Relaxed structures from a DFT study of the reaction O-SiMe2(NMe2)* + O3 → O-SiMe(NMe2)(CH2-OOOH)* (oxidant's insertion; following O-H* + SiMe2(NMe2)2 → O-SiMe2(NMe2)* + HNMe2; the grafted Si is bonded to one O of the surface) on α-cristobalite SiO2(101) with 4.9 single silanols per nm²

They can include metastable forms and reference structures, such as a clean host or a free molecule. Learned potentials proposed many of the starting structures, and made any amorphous part.

A slab (C4H27NO67Si33), relaxed in r2SCAN+rVV10 with the first 40 atoms held:
132
Lattice="12.8567 0 0 -2.0524 12.6918 0 0 0 27.5" pbc="T T F"
H 7.08 2.814 6
H 3.353 5.987 6
H -0.375 9.16 6
H 8.755 12.333 6
H 1.73 0.184 6.474
H 10.859 3.357 6.474
H 7.132 6.53 6.474
H 3.405 9.703 6.474
O 5.86 1.102 7.332
O 2.133 4.275 7.332
O 11.262 7.448 7.332
O 7.535 10.621 7.332
Si 6.589 2.542 7.355
Si 2.862 5.715 7.355
Si -0.866 8.888 7.355
Si 8.264 12.061 7.355
Si 2.254 0.295 7.843
O 9.267 0.518 7.773
Si 11.383 3.467 7.843
O 5.539 3.691 7.773
Si 7.656 6.64 7.843
O 1.812 6.864 7.773
Si 3.929 9.813 7.843
O 10.941 10.037 7.773
O 0 2.816 7.898
O 9.129 5.989 7.898
O 5.402 9.162 7.898
O 1.675 12.335 7.898
Si 5.232 0.017 8.345
O 2.383 1.84 8.29
Si 1.505 3.19 8.345
O 11.512 5.013 8.29
Si 10.634 6.363 8.345
O 7.785 8.186 8.29
Si 6.907 9.536 8.345
O 4.058 11.358 8.29
O 7.806 2.577 8.414
O 4.078 5.75 8.414
O 0.351 8.923 8.414
O 9.481 12.096 8.414
Si 9.103 1.721 8.842
Si 10.773 11.237 8.849
O 10.409 2.672 8.865
Si 5.38 4.89 8.855
O 6.679 5.85 8.864
Si 1.651 8.068 8.861
O 2.956 9.02 8.863
O -0.774 12.186 8.866
O 5.312 0.649 9.82
O 1.505 3.795 9.847
O 10.673 7.017 9.816
O 6.915 10.167 9.832
O 8.878 1.135 10.326
O 10.515 10.664 10.335
O 5.215 4.3 10.352
O 1.475 7.547 10.384
O 9.26 5.311 11.211
O 1.787 11.677 11.215
Si 4.636 0.395 11.252
Si 0.916 3.56 11.334
Si 10.021 6.739 11.258
O 5.525 8.496 11.302
Si 6.296 9.917 11.297
O 0.137 2.145 11.379
O 3.624 1.609 11.548
O 8.976 7.918 11.611
O -0.079 4.774 11.715
O 5.277 11.113 11.669
Si 9.44 1.332 11.827
Si 11.064 10.827 11.846
Si 5.715 4.494 11.883
Si 1.948 7.743 11.926
O -0.313 10.19 11.926
O 10.885 0.641 11.968
O 7.202 3.907 12.117
O 9.596 2.892 12.209
O 3.419 7.124 12.155
Si 8.757 4.265 12.347
O 5.788 6.059 12.263
Si 1.177 10.662 12.326
O -1.651 12.375 12.283
O 5.781 0.401 12.396
Si 12.388 1.046 12.411
O 2.118 3.563 12.419
O 11.181 6.764 12.377
Si 4.975 7.444 12.413
O 2.044 9.299 12.377
O 7.484 9.947 12.393
Si 3.43 2.678 12.75
O 8.388 0.606 12.818
O 4.702 3.678 12.846
Si -0.354 5.937 12.814
Si 8.778 9.05 12.752
O 10.073 10.014 12.838
Si 5.081 12.284 12.759
O 0.91 6.946 12.875
O 8.996 4.929 13.818
O 1.238 11.386 13.782
H 1.1 12.347 13.823
O 12.342 1.58 13.928
O 5.182 8.055 13.907
O 3.278 1.75 14.072
H 9.912 4.915 14.135
H 6.1 8.186 14.18
O 8.421 8.338 14.176
O 4.918 11.638 14.234
H 0.158 2.167 14.312
O -0.752 5.333 14.261
H 8.765 7.448 14.313
H -0.134 4.741 14.737
H 2.879 2.073 14.91
H 5.527 1.605 15.166
O 1.027 3.489 15.206
H 3.719 9.566 15.294
H 7.268 1.801 15.38
H 1.958 9.743 15.473
Si 4.592 12.176 15.732
C 6.378 1.308 15.783
C 2.926 9.937 15.943
N 3.069 11.351 16.187
H 1.07 11.92 16.224
O 1.34 3.171 16.46
O 2.299 2.297 16.555
H 6.853 11.972 16.617
H 6.226 1.686 16.796
H 5.978 10.451 16.804
H 2.95 9.393 16.898
C 5.888 11.536 16.888
C 1.969 11.988 16.852
H 4.229 0.344 17.051
H 1.74 11.47 17.791
H 5.679 11.789 17.928

A slab (C4H27NO67Si33), relaxed in r2SCAN+rVV10 with the first 40 atoms held:
132
Lattice="12.8567 0 0 -2.0524 12.6918 0 0 0 27.5" pbc="T T F"
H 7.08 2.814 6
H 3.353 5.987 6
H -0.375 9.16 6
H 8.755 12.333 6
H 1.73 0.184 6.474
H 10.859 3.357 6.474
H 7.132 6.53 6.474
H 3.405 9.703 6.474
O 5.86 1.102 7.332
O 2.133 4.275 7.332
O 11.262 7.448 7.332
O 7.535 10.621 7.332
Si 6.589 2.542 7.355
Si 2.862 5.715 7.355
Si -0.866 8.888 7.355
Si 8.264 12.061 7.355
Si 2.254 0.295 7.843
O 9.267 0.518 7.773
Si 11.383 3.467 7.843
O 5.539 3.691 7.773
Si 7.656 6.64 7.843
O 1.812 6.864 7.773
Si 3.929 9.813 7.843
O 10.941 10.037 7.773
O 0 2.816 7.898
O 9.129 5.989 7.898
O 5.402 9.162 7.898
O 1.675 12.335 7.898
Si 5.232 0.017 8.345
O 2.383 1.84 8.29
Si 1.505 3.19 8.345
O 11.512 5.013 8.29
Si 10.634 6.363 8.345
O 7.785 8.186 8.29
Si 6.907 9.536 8.345
O 4.058 11.358 8.29
O 7.806 2.577 8.414
O 4.078 5.75 8.414
O 0.351 8.923 8.414
O 9.481 12.096 8.414
Si 9.104 1.721 8.845
Si 5.38 4.89 8.846
Si 10.775 11.237 8.85
O 10.409 2.673 8.865
O 6.679 5.851 8.863
Si 1.652 8.066 8.859
O 2.954 9.022 8.863
O -0.774 12.189 8.867
O 5.225 0.632 9.84
O 1.547 3.819 9.829
O 10.678 7.016 9.819
O 6.929 10.179 9.823
O 8.889 1.15 10.338
O 5.217 4.273 10.328
O 10.53 10.664 10.339
O 1.485 7.515 10.372
O 9.256 5.327 11.217
Si 4.607 0.418 11.316
O 0.122 2.16 11.276
Si 0.911 3.574 11.286
Si 10.022 6.752 11.262
O 5.47 8.554 11.271
Si 6.278 9.954 11.278
O 1.779 11.691 11.36
O -0.116 4.78 11.611
O 8.987 7.939 11.612
O 5.289 11.18 11.62
O 3.602 1.632 11.671
Si 9.439 1.352 11.844
Si 5.728 4.522 11.844
Si 1.964 7.706 11.911
Si 11.063 10.832 11.856
O 10.897 0.685 11.999
O -0.325 10.189 11.977
O 7.198 3.906 12.104
O 5.848 6.101 12.138
O 9.597 2.914 12.228
O 3.437 7.092 12.154
Si 12.425 1.08 12.345
Si 8.744 4.28 12.348
O 2.056 9.261 12.342
O -1.653 12.389 12.273
O 5.807 0.46 12.403
O 2.069 3.604 12.411
O 11.183 6.767 12.39
Si 4.995 7.451 12.364
O 7.457 9.952 12.386
Si 1.17 10.616 12.414
Si 8.76 9.071 12.749
O 8.406 0.615 12.844
Si 3.418 2.788 12.8
O 4.684 3.789 12.828
Si -0.353 5.905 12.75
O 10.044 10.048 12.842
Si 5.085 12.307 12.76
O 0.917 6.9 12.852
O -0.247 1.77 13.808
O 8.965 4.955 13.819
O 5.253 8.008 13.867
O 1.11 11.241 13.904
H 9.878 4.936 14.14
H 6.177 8.146 14.121
O -0.709 5.181 14.169
O 8.396 8.351 14.168
O 4.892 11.583 14.185
O 3.311 2.184 14.295
H -0.298 4.325 14.333
H 8.741 7.462 14.306
H 12.661 1.14 14.544
H 2.537 1.659 14.526
H 1.891 11.243 14.496
H 3.763 9.243 14.982
H 5.269 1.296 15.462
H 2.079 9.092 15.521
O 10.776 12.156 15.533
H 7.002 1.558 15.664
Si 4.463 11.867 15.736
C 3.067 9.484 15.783
C 6.152 0.964 16.015
N 2.991 10.925 15.988
O 1.687 0.656 16.152
O -1.035 12.267 16.259
H 6.008 10.143 16.573
H 6.741 11.744 16.642
H 3.395 8.971 16.698
H 1.063 10.897 16.791
C 5.814 11.191 16.812
C 2.056 11.29 17.034
H 6.006 1.201 17.071
H 1.981 12.371 17.13
H 5.566 11.262 17.874
H 2.347 10.858 18.002

A slab (C4H27NO67Si33), relaxed in r2SCAN+rVV10 with the first 40 atoms held:
132
Lattice="12.8567 0 0 -2.0524 12.6918 0 0 0 27.5" pbc="T T F"
H 7.08 2.814 6
H 3.353 5.987 6
H -0.375 9.16 6
H 8.755 12.333 6
H 1.73 0.184 6.474
H 10.859 3.357 6.474
H 7.132 6.53 6.474
H 3.405 9.703 6.474
O 5.86 1.102 7.332
O 2.133 4.275 7.332
O 11.262 7.448 7.332
O 7.535 10.621 7.332
Si 6.589 2.542 7.355
Si 2.862 5.715 7.355
Si -0.866 8.888 7.355
Si 8.264 12.061 7.355
Si 2.254 0.295 7.843
O 9.267 0.518 7.773
Si 11.383 3.467 7.843
O 5.539 3.691 7.773
Si 7.656 6.64 7.843
O 1.812 6.864 7.773
Si 3.929 9.813 7.843
O 10.941 10.037 7.773
O 0 2.816 7.898
O 9.129 5.989 7.898
O 5.402 9.162 7.898
O 1.675 12.335 7.898
Si 5.232 0.017 8.345
O 2.383 1.84 8.29
Si 1.505 3.19 8.345
O 11.512 5.013 8.29
Si 10.634 6.363 8.345
O 7.785 8.186 8.29
Si 6.907 9.536 8.345
O 4.058 11.358 8.29
O 7.806 2.577 8.414
O 4.078 5.75 8.414
O 0.351 8.923 8.414
O 9.481 12.096 8.414
Si 9.102 1.721 8.843
Si 5.38 4.891 8.848
O 10.408 2.671 8.865
O 6.679 5.851 8.863
Si 1.651 8.065 8.858
O 2.954 9.019 8.864
Si 10.777 11.24 8.854
O -0.772 12.188 8.866
O 5.244 0.652 9.829
O 1.556 3.807 9.834
O 10.674 7.008 9.822
O 6.922 10.168 9.83
O 8.87 1.145 10.331
O 5.213 4.283 10.333
O 1.469 7.5 10.364
O 10.542 10.698 10.359
O 0.133 2.108 11.24
O 9.243 5.312 11.213
Si 4.619 0.384 11.292
Si 0.916 3.526 11.285
Si 10.023 6.73 11.265
O 5.489 8.512 11.279
Si 6.283 9.921 11.287
O 1.838 11.63 11.264
O -0.117 4.725 11.615
O 8.996 7.921 11.625
O 5.279 11.131 11.649
O 3.58 1.561 11.669
Si 9.431 1.341 11.833
Si 5.711 4.5 11.858
Si 1.945 7.676 11.906
Si 11.064 10.85 11.884
O 10.888 0.675 11.964
O -0.318 10.216 12.005
O 7.186 3.89 12.108
O 3.424 7.07 12.135
O 9.584 2.9 12.228
O 5.824 6.071 12.2
Si 8.733 4.267 12.346
O 2.031 9.228 12.341
O 5.813 0.438 12.384
Si 12.4 1.089 12.357
O 2.065 3.535 12.421
O 11.186 6.724 12.388
Si 4.974 7.431 12.377
O 7.464 9.931 12.391
Si 1.206 10.621 12.367
O -1.672 12.394 12.362
O 8.407 0.59 12.835
Si 3.415 2.715 12.804
O 4.669 3.734 12.817
Si -0.355 5.851 12.751
O 0.911 6.854 12.846
Si 8.769 9.054 12.759
Si 5.083 12.287 12.755
O 10.05 10.034 12.85
O 12.475 1.85 13.789
O 8.958 4.94 13.817
O 1.351 11.363 13.794
O 5.192 8.022 13.877
H 9.873 4.922 14.134
H 6.113 8.152 14.144
O -0.707 5.117 14.165
O 8.405 8.341 14.181
O 4.895 11.605 14.209
O 3.34 2.104 14.295
H -0.402 4.204 14.254
H 8.747 7.451 14.32
H 0.618 11.307 14.447
H 0.106 1.404 14.513
H 2.762 1.353 14.49
H 3.825 9.41 15.134
H 5.309 1.408 15.362
H 7.043 1.717 15.441
O 1.277 0.562 15.464
H 2.093 9.432 15.533
O -0.489 11.066 15.689
Si 4.581 12.046 15.739
C 6.227 1.144 15.893
C 3.096 9.665 15.9
O -1.268 12.107 15.898
N 3.168 11.066 16.246
H 1.148 11.479 16.539
H 6.891 11.995 16.523
H 6.156 10.4 16.672
H 3.276 9.051 16.792
C 5.978 11.468 16.811
H 6.141 1.471 16.931
C 2.129 11.548 17.081
H 2.293 12.581 17.378
H 5.795 11.656 17.87
H 1.998 10.906 17.96

A slab (C4H27NO67Si33), relaxed in r2SCAN+rVV10 with the first 40 atoms held:
132
Lattice="12.8567 0 0 -2.0524 12.6918 0 0 0 27.5" pbc="T T F"
H 7.08 2.814 6
H 3.353 5.987 6
H -0.375 9.16 6
H 8.755 12.333 6
H 1.73 0.184 6.474
H 10.859 3.357 6.474
H 7.132 6.53 6.474
H 3.405 9.703 6.474
O 5.86 1.102 7.332
O 2.133 4.275 7.332
O 11.262 7.448 7.332
O 7.535 10.621 7.332
Si 6.589 2.542 7.355
Si 2.862 5.715 7.355
Si -0.866 8.888 7.355
Si 8.264 12.061 7.355
Si 2.254 0.294 7.843
O 9.266 0.518 7.774
Si 11.383 3.467 7.843
O 5.539 3.691 7.774
Si 7.656 6.64 7.843
O 1.812 6.864 7.774
Si 3.929 9.813 7.843
O 10.942 10.037 7.774
O 0 2.816 7.898
O 9.129 5.989 7.898
O 5.402 9.162 7.898
O 1.675 12.335 7.898
Si 5.232 0.017 8.345
O 2.383 1.84 8.29
Si 1.505 3.19 8.345
O 11.512 5.013 8.29
Si 10.634 6.363 8.345
O 7.785 8.186 8.29
Si 6.907 9.536 8.345
O 4.058 11.358 8.29
O 7.806 2.577 8.414
O 4.078 5.75 8.414
O 0.351 8.923 8.414
O 9.48 12.096 8.414
Si 9.103 1.721 8.844
Si 10.775 11.239 8.849
O 10.409 2.672 8.864
Si 5.379 4.89 8.852
O 6.679 5.849 8.864
Si 1.651 8.068 8.862
O 2.956 9.018 8.863
O -0.775 12.189 8.867
O 5.274 0.649 9.826
O 1.54 3.802 9.838
O 10.668 7.007 9.823
O 6.922 10.163 9.83
O 8.882 1.146 10.334
O 5.201 4.292 10.342
O 10.532 10.67 10.34
O 1.467 7.546 10.384
O 9.22 5.33 11.221
O 1.778 11.651 11.216
Si 4.604 0.382 11.265
O 0.07 2.17 11.286
Si 0.901 3.56 11.297
Si 10.004 6.745 11.264
O 5.488 8.519 11.297
Si 6.275 9.933 11.286
O 3.575 1.582 11.59
O -0.094 4.79 11.626
O 8.982 7.944 11.614
O 5.273 11.151 11.62
Si 9.406 1.353 11.848
Si 5.683 4.505 11.875
Si 1.935 7.735 11.928
Si 11.053 10.85 11.859
O 10.862 0.688 12.023
O -0.329 10.224 12.002
O 7.163 3.907 12.123
O 9.561 2.915 12.231
O 5.779 6.074 12.229
O 3.403 7.114 12.16
O -1.677 12.406 12.283
O 5.755 0.398 12.403
Si 12.387 1.091 12.367
O 2.061 3.545 12.423
Si 8.711 4.283 12.356
O 11.161 6.75 12.394
Si 4.959 7.452 12.403
O 2.032 9.288 12.381
O 7.453 9.952 12.394
Si 1.181 10.666 12.364
O 8.355 0.616 12.827
Si 3.397 2.688 12.765
O 4.646 3.714 12.828
Si -0.363 5.909 12.763
Si 8.757 9.072 12.754
O 10.038 10.058 12.843
Si 5.057 12.278 12.758
O 0.886 6.93 12.865
O 12.552 1.76 13.838
O 8.941 4.958 13.825
O 1.209 11.47 13.771
O 5.171 8.046 13.9
H 3.084 0.983 14.137
H 9.853 4.931 14.148
O 3.258 1.933 14.195
O -0.715 5.182 14.179
H 6.083 8.211 14.172
O 8.411 8.362 14.18
O 4.894 11.56 14.188
H -0.303 4.327 14.347
H 8.745 7.469 14.319
H 0.062 1.184 14.526
H 1.933 11.349 14.459
O -1.264 11.346 15.103
H 3.499 9.268 15.153
H 5.482 1.449 15.342
H 1.779 9.322 15.588
H 7.215 1.507 15.667
Si 4.398 11.89 15.713
O -1.283 12.474 15.712
O -0.962 10.341 15.792
C 2.782 9.662 15.872
N 2.813 11.127 15.879
C 6.279 1.023 15.958
H 5.728 10.029 16.624
H 0.846 11.323 16.572
H 3.905 0.082 16.766
H 6.585 11.561 16.785
C 1.855 11.686 16.816
H 3.005 9.25 16.864
C 5.605 11.086 16.867
H 6.084 1.289 16.999
H 5.281 11.161 17.908
H 2.05 11.372 17.851

A slab (C4H27NO67Si33), relaxed in r2SCAN+rVV10 with the first 40 atoms held:
132
Lattice="12.8567 0 0 -2.0524 12.6918 0 0 0 27.5" pbc="T T F"
H 7.08 2.814 6
H 3.353 5.987 6
H -0.375 9.16 6
H 8.755 12.333 6
H 1.73 0.184 6.474
H 10.859 3.357 6.474
H 7.132 6.53 6.474
H 3.405 9.703 6.474
O 5.86 1.102 7.332
O 2.133 4.275 7.332
O 11.262 7.448 7.332
O 7.535 10.621 7.332
Si 6.589 2.542 7.355
Si 2.862 5.715 7.355
Si -0.866 8.888 7.355
Si 8.264 12.061 7.355
Si 2.254 0.295 7.843
O 9.267 0.518 7.773
Si 11.383 3.467 7.843
O 5.539 3.691 7.773
Si 7.656 6.64 7.843
O 1.812 6.864 7.773
Si 3.929 9.813 7.843
O 10.941 10.037 7.773
O 0 2.816 7.898
O 9.129 5.989 7.898
O 5.402 9.162 7.898
O 1.675 12.335 7.898
Si 5.232 0.017 8.345
O 2.383 1.84 8.29
Si 1.505 3.19 8.345
O 11.512 5.013 8.29
Si 10.634 6.363 8.345
O 7.785 8.186 8.29
Si 6.907 9.536 8.345
O 4.058 11.358 8.29
O 7.806 2.577 8.414
O 4.078 5.75 8.414
O 0.351 8.923 8.414
O 9.481 12.096 8.414
Si 5.378 4.891 8.844
Si 9.108 1.72 8.852
O 10.408 2.678 8.863
O 6.679 5.847 8.866
Si 1.651 8.067 8.858
O 2.954 9.02 8.862
Si 10.775 11.237 8.85
O -0.775 12.189 8.865
O 5.242 0.646 9.832
O 1.531 3.839 9.82
O 10.668 7.016 9.818
O 6.92 10.176 9.824
O 5.192 4.274 10.33
O 10.527 10.661 10.337
O 8.941 1.159 10.359
O 1.482 7.51 10.368
O 9.194 5.363 11.212
Si 4.593 0.419 11.292
O 0.122 2.165 11.263
Si 0.883 3.593 11.27
Si 9.991 6.774 11.255
O 5.45 8.573 11.29
Si 6.263 9.973 11.28
O 1.751 11.702 11.293
O 3.601 1.653 11.628
O -0.145 4.792 11.609
O 8.973 7.977 11.592
O 5.28 11.209 11.605
Si 5.688 4.536 11.842
Si 9.43 1.391 11.887
Si 1.94 7.726 11.911
Si 11.061 10.846 11.853
O -0.329 10.203 11.982
O 10.896 0.776 12.15
O 7.154 3.932 12.142
O 5.793 6.108 12.149
O 9.552 2.962 12.247
O 3.409 7.111 12.182
O -1.657 12.408 12.24
O 2.045 9.284 12.317
O 5.77 0.458 12.405
Si 12.455 1.109 12.386
O 2.06 3.643 12.381
Si 8.704 4.327 12.361
O 11.146 6.774 12.387
Si 4.965 7.476 12.383
O 7.443 9.98 12.386
Si 1.172 10.65 12.395
Si -0.383 5.922 12.747
Si 8.747 9.098 12.742
O 8.366 0.645 12.847
Si 3.368 2.778 12.77
O 0.881 6.924 12.843
O 10.033 10.072 12.841
Si 5.058 12.32 12.76
O 4.673 3.76 12.854
O 8.92 5.028 13.817
O 1.183 11.327 13.847
O -0.152 1.764 13.858
O 5.243 8.023 13.885
H 6.171 8.158 14.125
H 0.753 1.697 14.194
O 3.006 2.133 14.207
H 9.817 4.97 14.176
O -0.735 5.205 14.169
O 8.38 8.363 14.152
O 4.872 11.569 14.169
H -0.329 4.35 14.345
H 8.72 7.471 14.285
H 5.947 3.513 14.396
H 1.912 11.2 14.52
H 3.678 1.623 14.681
H 3.529 9.061 14.98
O 6.414 3.353 15.238
H 1.83 9.069 15.476
O 5.33 1.346 15.679
Si 4.444 11.585 15.74
C 2.838 9.388 15.756
N 2.871 10.852 15.891
H 7.347 1.156 16.045
O 5.395 2.79 16.018
C 6.397 0.684 16.33
H 5.87 9.684 16.323
H 6.722 11.201 16.595
H 3.108 8.889 16.695
C 5.756 10.703 16.7
H 0.952 10.974 16.723
C 1.969 11.302 16.955
H 1.965 12.389 17.017
H 6.286 0.752 17.419
H 5.515 10.642 17.764
H 2.244 10.887 17.933

A slab (C4H27NO67Si33), relaxed in r2SCAN+rVV10 with the first 40 atoms held:
132
Lattice="12.8567 0 0 -2.0524 12.6918 0 0 0 27.5" pbc="T T F"
H 7.08 2.814 6
H 3.353 5.987 6
H -0.375 9.16 6
H 8.755 12.333 6
H 1.73 0.184 6.474
H 10.859 3.357 6.474
H 7.132 6.53 6.474
H 3.405 9.703 6.474
O 5.86 1.102 7.332
O 2.133 4.275 7.332
O 11.262 7.448 7.332
O 7.535 10.621 7.332
Si 6.589 2.542 7.355
Si 2.862 5.715 7.355
Si -0.866 8.888 7.355
Si 8.264 12.061 7.355
Si 2.254 0.295 7.843
O 9.267 0.518 7.773
Si 11.383 3.467 7.843
O 5.539 3.691 7.773
Si 7.656 6.64 7.843
O 1.812 6.864 7.773
Si 3.929 9.813 7.843
O 10.941 10.037 7.773
O 0 2.816 7.898
O 9.129 5.989 7.898
O 5.402 9.162 7.898
O 1.675 12.335 7.898
Si 5.232 0.017 8.345
O 2.383 1.84 8.29
Si 1.505 3.19 8.345
O 11.512 5.013 8.29
Si 10.634 6.363 8.345
O 7.785 8.186 8.29
Si 6.907 9.536 8.345
O 4.058 11.358 8.29
O 7.806 2.577 8.414
O 4.078 5.75 8.414
O 0.351 8.923 8.414
O 9.481 12.096 8.414
Si 9.105 1.721 8.847
O 10.408 2.675 8.863
Si 5.377 4.889 8.853
O 6.679 5.846 8.865
Si 1.651 8.069 8.863
O 2.957 9.018 8.862
Si 10.776 11.238 8.851
O -0.775 12.19 8.865
O 5.286 0.65 9.824
O 1.53 3.822 9.83
O 10.66 7.003 9.824
O 6.91 10.165 9.83
O 8.91 1.148 10.343
O 5.184 4.281 10.339
O 10.536 10.677 10.346
O 1.47 7.551 10.387
O 0.07 2.153 11.239
O 9.183 5.348 11.226
O 1.78 11.634 11.188
Si 4.603 0.362 11.251
Si 0.865 3.565 11.272
Si 9.983 6.756 11.262
O 5.494 8.509 11.3
Si 6.267 9.931 11.289
O 3.556 1.56 11.555
O -0.136 4.78 11.621
O 8.974 7.967 11.602
O 5.256 11.143 11.631
Si 9.396 1.371 11.869
Si 5.656 4.485 11.876
Si 1.924 7.743 11.936
Si 11.055 10.861 11.868
O -0.328 10.239 12.014
O 10.857 0.734 12.106
O 7.137 3.896 12.126
O 9.536 2.937 12.239
O 5.744 6.05 12.233
O 3.395 7.129 12.179
O -1.675 12.423 12.275
O 5.74 0.398 12.403
Si 12.398 1.108 12.367
O 2.03 3.546 12.399
Si 8.679 4.3 12.362
O 11.142 6.757 12.39
Si 4.957 7.448 12.41
O 2.013 9.291 12.4
O 7.451 9.971 12.39
Si 1.184 10.685 12.376
Si 3.353 2.671 12.71
O 8.333 0.622 12.824
O 4.618 3.669 12.822
Si -0.388 5.908 12.758
Si 8.752 9.088 12.753
O 10.035 10.069 12.846
Si 5.043 12.275 12.765
O 0.871 6.917 12.853
O 1.269 11.536 13.745
O -0.269 1.801 13.834
O 8.894 4.983 13.827
O 5.203 8.036 13.9
H 3.143 0.899 14.043
O 3.083 1.87 14.118
H 0.596 1.69 14.243
H 9.796 4.943 14.175
O -0.742 5.189 14.176
H 6.12 8.178 14.171
O 8.394 8.365 14.167
O 4.88 11.57 14.203
H -0.379 4.311 14.332
H 8.733 7.475 14.314
H 1.922 11.302 14.521
H 3.58 9.212 15.012
H 5.142 1.167 15.13
H 6.843 1.574 15.403
H 1.888 9.098 15.52
Si 4.3 11.837 15.71
C 5.997 0.992 15.796
C 2.864 9.524 15.77
N 2.76 10.993 15.81
H 3.606 2.469 15.894
H 3.174 9.117 16.739
H 0.842 10.987 16.661
H 5.756 10.184 16.798
O 3.679 2.506 16.867
C 1.824 11.421 16.863
H 6.452 11.803 16.881
H 1.733 12.506 16.883
C 5.521 11.238 16.955
O 5.684 1.372 17.122
O 5.066 2.696 17.081
H 2.148 11.087 17.856
H 5.136 11.357 17.97

A slab (C4H27NO67Si33), relaxed in r2SCAN+rVV10 with the first 40 atoms held:
132
Lattice="12.8567 0 0 -2.0524 12.6918 0 0 0 27.5" pbc="T T F"
H 7.08 2.814 6
H 3.353 5.987 6
H -0.375 9.16 6
H 8.755 12.333 6
H 1.73 0.184 6.474
H 10.859 3.357 6.474
H 7.132 6.53 6.474
H 3.405 9.703 6.474
O 5.86 1.102 7.332
O 2.133 4.275 7.332
O 11.262 7.448 7.332
O 7.535 10.621 7.332
Si 6.589 2.542 7.355
Si 2.862 5.715 7.355
Si -0.866 8.888 7.355
Si 8.264 12.061 7.355
Si 2.254 0.295 7.843
O 9.267 0.518 7.773
Si 11.383 3.467 7.843
O 5.539 3.691 7.773
Si 7.656 6.64 7.843
O 1.812 6.864 7.773
Si 3.929 9.813 7.843
O 10.941 10.037 7.773
O 0 2.816 7.898
O 9.129 5.989 7.898
O 5.402 9.162 7.898
O 1.675 12.335 7.898
Si 5.232 0.017 8.345
O 2.383 1.84 8.29
Si 1.505 3.19 8.345
O 11.512 5.013 8.29
Si 10.634 6.363 8.345
O 7.785 8.186 8.29
Si 6.907 9.536 8.345
O 4.058 11.358 8.29
O 7.806 2.577 8.414
O 4.078 5.75 8.414
O 0.351 8.923 8.414
O 9.481 12.096 8.414
Si 9.107 1.72 8.843
Si 10.777 11.239 8.848
O 10.405 2.681 8.863
Si 5.377 4.888 8.856
O 6.679 5.847 8.864
Si 1.652 8.068 8.863
O 2.957 9.018 8.863
O -0.774 12.19 8.865
O 5.28 0.655 9.819
O 1.537 3.839 9.821
O 10.645 6.992 9.832
O 6.888 10.17 9.832
O 8.936 1.113 10.325
O 5.194 4.284 10.344
O 10.543 10.672 10.341
O 1.469 7.553 10.389
Si 4.598 0.382 11.249
O 0.07 2.175 11.215
O 1.788 11.644 11.209
Si 0.867 3.584 11.26
O 9.166 5.384 11.301
Si 9.981 6.782 11.282
O 5.504 8.508 11.318
Si 6.253 9.945 11.298
O 3.545 1.574 11.542
O -0.14 4.8 11.599
O 8.994 8.009 11.622
O 5.23 11.138 11.67
Si 9.425 1.35 11.847
Si 5.651 4.475 11.889
Si 1.932 7.74 11.936
Si 11.076 10.88 11.855
O -0.318 10.234 12.011
O 10.891 0.735 12.118
O 7.135 3.885 12.138
O 9.551 2.927 12.169
O 5.749 6.042 12.248
O 3.401 7.123 12.176
O -1.63 12.445 12.232
O 5.743 0.434 12.388
Si 12.434 1.123 12.353
O 2.019 3.566 12.395
Si 8.677 4.265 12.368
O 11.149 6.78 12.403
Si 4.962 7.44 12.419
O 2.023 9.287 12.404
O 7.449 10.001 12.387
Si 1.193 10.679 12.379
Si 3.332 2.668 12.718
Si -0.384 5.916 12.747
O 8.37 0.601 12.799
O 4.597 3.668 12.817
Si 8.761 9.145 12.756
O 10.046 10.121 12.848
Si 5.037 12.314 12.773
O 0.879 6.915 12.859
O -0.195 1.806 13.818
O 1.253 11.511 13.764
O 8.941 4.831 13.89
O 5.194 8.027 13.914
H 3.132 0.893 14.034
H 0.716 1.774 14.143
O 3.003 1.856 14.097
H 9.883 4.898 14.119
O -0.758 5.173 14.153
H 6.11 8.161 14.19
O 8.398 8.455 14.189
O 4.852 11.652 14.229
H -0.38 4.299 14.301
H 8.907 7.689 14.465
H 1.904 11.318 14.527
H 3.631 9.311 15.036
O 6.769 1.802 15.059
O 6.416 3.226 15.146
H 8.005 4.148 15.4
H 1.958 9.142 15.587
H 4.865 1.29 15.664
Si 4.291 11.95 15.731
C 2.928 9.594 15.819
C 5.909 1.093 15.934
N 2.786 11.057 15.88
O 7.327 3.84 16.035
H 5.876 10.365 16.738
H 3.277 9.18 16.772
H 0.888 11.007 16.775
C 5.572 11.394 16.942
H 6.46 12.025 16.865
H 6.067 1.411 16.973
C 1.871 11.45 16.955
H 1.751 12.533 16.984
H 2.22 11.109 17.938
H 5.21 11.447 17.971
